Relaxed structures from a DFT study of Ge on P's site at the P core of the 30° Shockley partial in InP (F-43m)

They can include metastable forms and reference structures, such as a clean host or a free molecule. Learned potentials proposed many of the starting structures, and made any amorphous part.

The defect in the dipole's cell (GeIn288P287, charge -1), relaxed in r2SCAN:
576
Lattice="22.3452 -20.4671 0.9988 21.172 20.4671 -0.9253 0 0 16.707" pbc="T T T"
P 13.006 9.794 -0.407
In 27.55 7.217 -0.257
P 27.514 9.771 -0.257
In 15.435 10.633 -0.276
In 29.909 10.644 -0.342
P 17.899 6.392 -0.229
P 25.144 6.372 -0.197
In 20.316 7.229 -0.193
P 20.287 9.785 -0.207
In 22.7 10.631 -0.203
P 15.467 13.195 -0.249
P 22.701 13.187 -0.162
In 17.892 14.044 -0.172
In 25.109 14.042 -0.196
In 25.219 3.818 -0.137
P 17.965 16.601 -0.077
P 25.138 16.595 -0.113
In 20.39 17.47 -0.055
In 15.858 0.438 0.02
In 22.941 0.414 0.022
P 13.531 -0.461 0.128
In 27.996 -2.98 0.234
In 13.517 -3.015 0.295
P 30.529 -7.228 0.391
P 32.975 -3.741 0.368
In 11.184 -6.567 0.471
In 32.949 -6.321 0.483
P 11.214 -4.069 0.494
P 8.74 -7.288 0.622
In 6.361 -2.984 0.756
In 35.416 -2.928 0.849
P 6.388 -0.426 0.881
In 4.061 0.461 0.981
P 42.957 -0.438 1.1
In 40.566 0.424 1.168
P 4.404 3.001 1.249
P 35.618 -0.396 1.28
In 6.861 3.828 1.319
P 6.921 6.392 1.422
In 35.926 3.884 1.519
P 35.97 6.434 1.558
In 9.361 7.204 1.618
Ge 9.986 -0.616 1.712
P 11.924 2.954 1.723
P 33.521 3.125 1.689
In 31.147 7.286 1.702
P 31.131 9.829 1.73
In 11.795 10.674 1.664
In 14.315 3.849 1.842
P 14.257 6.406 1.763
P 28.763 6.384 1.827
In 16.678 7.241 1.85
P 16.66 9.797 1.823
In 26.308 10.618 1.839
In 28.827 3.825 1.887
P 21.525 6.376 1.903
In 23.935 7.22 1.893
P 23.9 9.774 1.883
In 19.079 10.639 1.88
P 19.095 13.196 1.92
P 26.295 13.168 1.877
In 21.511 14.049 1.936
P 31.263 -0.455 1.977
P 19.186 2.977 1.952
P 26.428 2.968 1.956
In 21.596 3.821 1.967
P 21.568 16.606 2.03
In 23.983 17.473 2
P 24.177 -0.441 2.108
In 19.347 0.426 2.131
In 26.576 0.415 2.07
P 16.951 -0.423 2.179
In 12.267 0.426 2.161
P 19.528 -17.483 2.299
In 21.936 -16.619 2.252
P 22.006 -14.06 2.337
In 24.423 -13.211 2.344
In 21.992 -6.391 2.339
P 21.927 -3.836 2.262
In 17.09 -2.977 2.297
In 24.34 -2.992 2.27
In 33.507 0.659 2.332
In 17.2 -13.192 2.398
P 24.445 -10.65 2.373
P 17.201 -10.638 2.426
In 19.608 -9.792 2.376
In 26.866 -9.806 2.418
P 19.581 -7.236 2.357
P 26.855 -7.246 2.385
In 14.744 -6.395 2.446
P 14.698 -3.841 2.403
P 29.232 -3.838 2.356
In 31.652 -2.952 2.393
In 29.278 -6.395 2.46
In 9.952 -3.088 2.499
P 31.727 -10.684 2.561
In 12.376 -9.821 2.565
P 12.356 -7.276 2.603
P 34.163 -7.217 2.599
In 7.522 -6.449 2.719
In 36.598 -6.399 2.827
P 7.549 -3.919 2.786
In 7.862 0.437 2.836
P 36.658 -3.839 2.919
In 39.106 -3.009 3.018
P 2.971 -0.434 3.098
P 39.368 -0.46 3.237
In 0.587 0.435 3.161
In 36.978 0.372 3.349
P 8.105 2.962 3.41
P 37.098 2.956 3.571
In 10.574 3.722 3.73
P 10.584 6.315 3.73
In 34.775 7.266 3.664
In 32.38 3.985 3.805
P 32.345 6.512 3.795
In 12.999 7.216 3.831
P 13.007 9.792 3.772
In 29.927 10.655 3.833
In 27.557 7.235 3.917
P 27.525 9.789 3.918
In 15.432 10.639 3.902
P 15.456 13.203 3.929
P 15.535 2.976 3.968
P 30.036 2.966 3.963
In 17.956 3.821 4.026
In 25.218 3.822 4.037
P 17.892 6.379 3.951
P 25.152 6.378 3.978
In 20.31 7.225 3.986
P 20.288 9.783 3.97
In 22.703 10.635 3.975
P 22.715 13.194 4.014
In 17.882 14.043 4.01
In 25.126 14.055 3.978
In 30.123 0.387 4.106
P 22.817 2.971 4.063
P 17.944 16.601 4.113
P 25.189 16.615 4.064
In 20.366 17.466 4.126
P 27.733 -0.452 4.196
P 20.586 -0.436 4.206
In 15.688 0.428 4.245
In 22.977 0.419 4.188
P 23.129 -17.473 4.339
In 25.553 -16.613 4.343
In 20.716 -2.988 4.345
In 18.316 -16.629 4.396
P 25.629 -14.053 4.437
In 20.797 -13.209 4.43
P 23.207 -7.242 4.435
In 18.374 -6.392 4.448
P 18.316 -3.839 4.377
P 25.563 -3.846 4.377
In 27.983 -2.994 4.419
P 13.272 -0.426 4.383
P 18.389 -14.065 4.473
In 28.056 -13.207 4.502
P 20.812 -10.648 4.463
P 28.09 -10.643 4.518
In 16 -9.797 4.525
In 23.227 -9.8 4.458
P 15.972 -7.246 4.515
In 25.626 -6.401 4.462
P 32.989 -3.729 4.542
In 13.468 -2.979 4.476
P 13.603 -10.661 4.621
In 30.52 -9.795 4.629
P 30.533 -7.221 4.568
In 11.121 -6.373 4.675
In 32.953 -6.312 4.658
P 11.065 -3.802 4.694
P 8.734 -7.265 4.797
In 6.437 -2.993 4.898
In 35.457 -2.971 5.02
P 6.706 -0.428 5
In 4.282 0.431 5.143
In 33.594 0.652 5.13
P 42.879 -0.441 5.291
In 40.491 0.428 5.371
P 4.438 2.99 5.42
P 35.839 -0.473 5.483
In 6.874 3.842 5.477
P 6.926 6.402 5.598
In 35.953 3.892 5.677
P 35.979 6.439 5.739
In 9.364 7.21 5.786
In 11.795 10.676 5.839
P 11.835 2.886 5.917
P 33.565 3.102 5.862
P 14.229 6.359 5.943
In 31.141 7.295 5.902
P 31.13 9.836 5.914
In 14.267 3.791 6.026
In 28.815 3.83 6.03
P 28.758 6.389 6
In 16.655 7.215 6.024
P 16.649 9.778 5.996
In 26.314 10.624 6.015
P 19.196 2.977 6.127
P 26.419 2.969 6.13
In 21.605 3.823 6.143
P 21.53 6.378 6.078
In 23.941 7.223 6.066
P 23.905 9.778 6.059
In 19.071 10.627 6.055
P 19.094 13.185 6.092
P 26.301 13.177 6.058
In 21.509 14.045 6.107
P 31.47 -0.383 6.18
P 21.572 16.603 6.195
In 23.983 17.48 6.158
P 16.991 -0.437 6.291
P 24.151 -0.445 6.301
In 19.376 0.426 6.273
In 26.54 0.416 6.271
In 21.922 -16.616 6.431
P 21.925 -3.839 6.448
P 19.511 -17.48 6.476
P 22 -14.057 6.514
In 24.416 -13.2 6.521
P 24.446 -10.641 6.549
P 19.581 -7.236 6.541
In 21.992 -6.393 6.521
P 14.712 -3.859 6.533
P 29.259 -3.815 6.529
In 17.102 -2.989 6.456
In 24.337 -2.995 6.451
In 17.208 -13.189 6.574
P 17.203 -10.636 6.61
In 19.61 -9.792 6.557
In 26.869 -9.796 6.598
P 26.865 -7.234 6.562
In 14.758 -6.411 6.605
In 29.29 -6.378 6.636
In 31.681 -2.907 6.569
In 12.115 0.4 6.553
P 31.728 -10.681 6.737
In 12.379 -9.833 6.705
P 12.366 -7.291 6.702
P 34.16 -7.216 6.777
In 7.531 -6.445 6.902
In 9.936 -3.11 6.907
In 36.595 -6.402 7.018
P 7.529 -3.9 6.996
P 36.646 -3.844 7.127
In 39.085 -2.994 7.207
P 2.992 -0.425 7.194
In 7.676 0.441 7.22
In 0.602 0.437 7.282
P 39.308 -0.442 7.461
In 36.917 0.451 7.604
P 8.085 2.965 7.585
P 9.934 -0.631 7.733
P 37.099 3.005 7.761
In 34.764 7.274 7.841
In 10.558 3.738 7.938
P 10.573 6.321 7.906
P 13.005 9.789 7.947
In 32.366 3.901 7.953
P 32.354 6.454 7.962
In 12.994 7.214 8.009
In 29.911 10.646 8.012
P 15.553 2.974 8.139
P 29.999 3 8.128
P 17.895 6.387 8.125
In 27.552 7.22 8.097
P 20.286 9.783 8.146
P 27.515 9.776 8.097
In 15.433 10.629 8.078
P 15.466 13.191 8.105
In 30.179 0.452 8.21
P 22.815 2.968 8.244
In 17.966 3.834 8.195
In 25.221 3.82 8.218
P 25.145 6.375 8.157
In 20.313 7.227 8.161
In 22.7 10.63 8.151
P 22.701 13.186 8.192
In 17.89 14.041 8.183
In 25.109 14.039 8.156
P 25.132 16.593 8.24
P 27.786 -0.435 8.342
P 17.962 16.599 8.277
In 20.386 17.469 8.299
P 20.546 -0.433 8.397
In 15.859 0.439 8.386
In 22.947 0.415 8.378
P 23.133 -17.473 8.506
In 25.557 -16.613 8.505
In 20.703 -2.985 8.524
P 13.523 -0.482 8.494
In 18.329 -16.619 8.583
P 25.629 -14.054 8.605
In 20.8 -13.205 8.611
P 20.818 -10.646 8.64
In 23.231 -9.797 8.637
P 23.215 -7.24 8.612
In 18.364 -6.39 8.629
In 25.633 -6.394 8.638
P 18.298 -3.834 8.56
P 25.577 -3.837 8.552
In 13.551 -3.038 8.645
In 27.996 -2.98 8.588
P 18.393 -14.059 8.653
In 28.056 -13.212 8.679
P 28.088 -10.647 8.697
In 15.986 -9.796 8.704
P 15.958 -7.24 8.699
P 30.528 -7.226 8.746
P 32.974 -3.741 8.722
P 13.579 -10.639 8.8
In 30.517 -9.8 8.806
In 11.181 -6.569 8.836
In 32.948 -6.321 8.837
P 11.229 -4.054 8.847
P 8.739 -7.281 8.974
In 6.352 -3.004 9.092
In 35.415 -2.928 9.202
P 6.394 -0.441 9.226
In 4.06 0.468 9.348
P 42.952 -0.44 9.455
In 40.561 0.425 9.522
P 35.616 -0.397 9.632
P 4.406 3.004 9.604
In 6.863 3.828 9.668
P 6.92 6.389 9.78
In 35.927 3.881 9.872
P 35.972 6.43 9.911
P 9.975 -0.641 9.979
P 33.521 3.124 10.042
In 9.36 7.204 9.971
In 11.794 10.671 10.017
P 11.889 2.919 10.071
P 14.243 6.381 10.116
In 31.148 7.287 10.056
P 31.132 9.832 10.085
In 14.3 3.821 10.196
In 28.828 3.826 10.241
P 28.764 6.386 10.18
In 16.667 7.226 10.204
In 23.938 7.225 10.246
P 16.654 9.785 10.177
P 23.906 9.781 10.236
In 19.074 10.632 10.234
In 26.315 10.63 10.193
P 26.308 13.184 10.23
P 31.262 -0.455 10.331
P 19.185 2.976 10.305
P 26.43 2.97 10.31
In 21.597 3.822 10.32
P 21.526 6.377 10.256
P 19.092 13.19 10.274
In 21.508 14.045 10.29
In 26.58 0.416 10.424
P 21.566 16.603 10.383
In 23.979 17.469 10.356
P 16.951 -0.427 10.536
P 24.182 -0.441 10.463
In 12.244 0.405 10.495
In 19.349 0.426 10.486
In 21.933 -16.618 10.608
P 21.93 -3.837 10.617
In 24.342 -2.992 10.624
P 19.526 -17.482 10.654
P 22.004 -14.06 10.692
In 24.42 -13.209 10.7
P 24.443 -10.649 10.728
In 19.61 -9.793 10.73
P 19.585 -7.238 10.712
P 26.854 -7.244 10.741
In 21.995 -6.392 10.694
P 29.231 -3.838 10.71
In 17.102 -2.981 10.652
In 31.652 -2.952 10.747
In 33.507 0.658 10.685
In 17.201 -13.194 10.751
P 17.203 -10.64 10.78
In 26.863 -9.803 10.776
In 14.753 -6.405 10.8
In 29.277 -6.395 10.815
P 14.711 -3.85 10.761
In 9.968 -3.107 10.831
P 31.726 -10.685 10.915
In 12.378 -9.824 10.918
P 12.361 -7.277 10.958
P 34.162 -7.219 10.953
In 7.538 -6.431 11.073
P 7.56 -3.882 11.134
In 36.597 -6.4 11.181
In 7.821 0.424 11.161
P 36.656 -3.841 11.273
In 39.103 -3.01 11.372
P 2.964 -0.437 11.451
In 0.58 0.436 11.514
P 39.364 -0.461 11.59
In 36.975 0.371 11.703
P 8.137 2.927 11.74
P 37.097 2.955 11.926
In 34.777 7.262 12.016
In 10.598 3.722 12.107
P 10.584 6.309 12.081
P 32.346 6.512 12.148
P 13.005 9.786 12.125
In 32.38 3.984 12.158
In 13 7.211 12.188
In 29.928 10.661 12.186
P 15.528 2.971 12.322
P 30.036 2.966 12.316
P 17.889 6.375 12.304
P 25.153 6.38 12.331
In 20.308 7.223 12.339
In 27.558 7.238 12.27
P 20.288 9.781 12.323
P 27.526 9.793 12.272
In 15.43 10.636 12.255
In 22.702 10.635 12.328
P 15.455 13.199 12.282
In 25.128 14.054 12.334
P 22.818 2.971 12.415
In 17.952 3.816 12.379
In 25.219 3.824 12.39
P 22.717 13.194 12.367
In 17.88 14.041 12.364
P 25.191 16.614 12.415
In 22.98 0.42 12.54
In 30.123 0.387 12.46
P 17.943 16.598 12.466
In 20.364 17.464 12.48
P 27.733 -0.452 12.551
P 20.589 -0.437 12.557
In 15.661 0.423 12.586
P 23.129 -17.473 12.693
In 25.553 -16.613 12.7
P 18.318 -3.84 12.734
P 25.563 -3.845 12.733
In 20.718 -2.989 12.699
P 13.229 -0.436 12.715
In 18.315 -16.629 12.751
P 18.388 -14.065 12.828
P 25.628 -14.054 12.791
In 20.795 -13.208 12.786
P 20.811 -10.648 12.818
In 23.225 -9.8 12.813
P 23.207 -7.242 12.791
In 18.376 -6.393 12.802
In 25.626 -6.4 12.818
In 13.473 -2.988 12.829
In 27.983 -2.994 12.773
In 28.055 -13.212 12.861
P 28.09 -10.647 12.873
In 16.002 -9.798 12.879
P 15.976 -7.248 12.873
P 30.532 -7.223 12.921
P 32.988 -3.73 12.896
P 13.606 -10.665 12.971
In 30.519 -9.797 12.984
In 11.12 -6.365 13.02
In 32.952 -6.314 13.012
P 11.062 -3.783 13.036
P 8.734 -7.255 13.153
In 6.438 -2.995 13.27
P 6.715 -0.435 13.345
In 35.455 -2.971 13.374
In 4.282 0.427 13.487
In 33.593 0.652 13.484
P 42.872 -0.443 13.641
In 40.486 0.428 13.723
P 35.838 -0.474 13.837
P 4.445 2.983 13.771
In 6.892 3.807 13.835
P 6.934 6.376 13.943
In 35.952 3.892 14.031
P 35.978 6.44 14.094
In 9.366 7.203 14.143
P 33.565 3.102 14.216
In 11.794 10.674 14.192
P 11.848 2.889 14.277
P 14.232 6.362 14.298
In 31.14 7.296 14.254
P 16.65 9.779 14.35
P 31.129 9.837 14.265
In 14.272 3.794 14.388
In 28.815 3.83 14.382
P 21.53 6.378 14.431
P 28.758 6.389 14.352
In 16.657 7.217 14.379
In 23.941 7.223 14.419
P 23.905 9.778 14.413
In 19.072 10.627 14.408
In 26.313 10.625 14.37
P 19.095 13.186 14.445
P 26.302 13.177 14.414
P 31.47 -0.383 14.534
P 19.195 2.977 14.478
P 26.419 2.969 14.483
In 21.604 3.823 14.495
In 21.51 14.045 14.461
P 21.574 16.603 14.547
In 23.987 17.478 14.515
P 16.982 -0.435 14.625
In 19.369 0.426 14.617
In 26.539 0.416 14.625
P 24.15 -0.445 14.654
P 19.51 -17.48 14.83
In 21.921 -16.615 14.785
P 21.924 -3.838 14.803
In 17.093 -2.987 14.807
In 24.336 -2.994 14.806
P 21.999 -14.057 14.868
In 17.206 -13.188 14.929
In 24.415 -13.2 14.876
P 24.445 -10.641 14.903
In 19.609 -9.79 14.912
P 19.58 -7.235 14.897
P 26.865 -7.235 14.916
In 21.99 -6.393 14.876
P 14.703 -3.852 14.895
P 29.259 -3.816 14.883
In 31.681 -2.907 14.923
In 12.076 0.387 14.899
P 17.202 -10.635 14.966
In 26.868 -9.797 14.952
P 12.365 -7.293 15.042
In 14.754 -6.405 14.957
In 29.29 -6.379 14.99
P 31.728 -10.686 15.089
In 12.379 -9.834 15.05
P 34.16 -7.218 15.129
In 7.532 -6.439 15.266
In 9.934 -3.087 15.264
In 36.594 -6.402 15.37
P 7.53 -3.898 15.36
P 36.645 -3.845 15.48
P 2.985 -0.426 15.534
In 39.085 -2.994 15.56
In 0.599 0.437 15.628
In 7.695 0.429 15.579
P 39.308 -0.442 15.815
P 8.097 2.959 15.949
P 9.942 -0.628 16.004
In 36.917 0.451 15.958
P 37.099 3.006 16.115
In 34.762 7.278 16.194
In 10.574 3.735 16.305
In 32.365 3.902 16.306
P 10.578 6.322 16.261
P 32.353 6.455 16.314
In 12.997 7.219 16.364
P 15.562 2.979 16.495
P 29.999 3 16.481
In 17.969 3.838 16.549
In 30.178 0.452 16.563
P 22.813 2.967 16.596
P 20.539 -0.431 16.745
P 27.785 -0.435 16.696
P 23.135 -17.473 16.856
In 18.329 -16.619 16.937
In 25.561 -16.616 16.858
P 18.291 -3.83 16.912
P 25.576 -3.837 16.906
In 20.697 -2.984 16.877
P 18.393 -14.058 17.007
P 25.632 -14.056 16.955
In 20.8 -13.205 16.965
In 28.062 -13.222 17.025
P 28.091 -10.654 17.045
P 20.818 -10.646 16.995
In 23.231 -9.797 16.991
P 23.214 -7.239 16.966
In 18.358 -6.386 16.982
In 25.632 -6.394 16.992
In 15.982 -9.791 17.058
P 15.951 -7.235 17.053
P 13.576 -10.635 17.152
In 30.518 -9.802 17.158
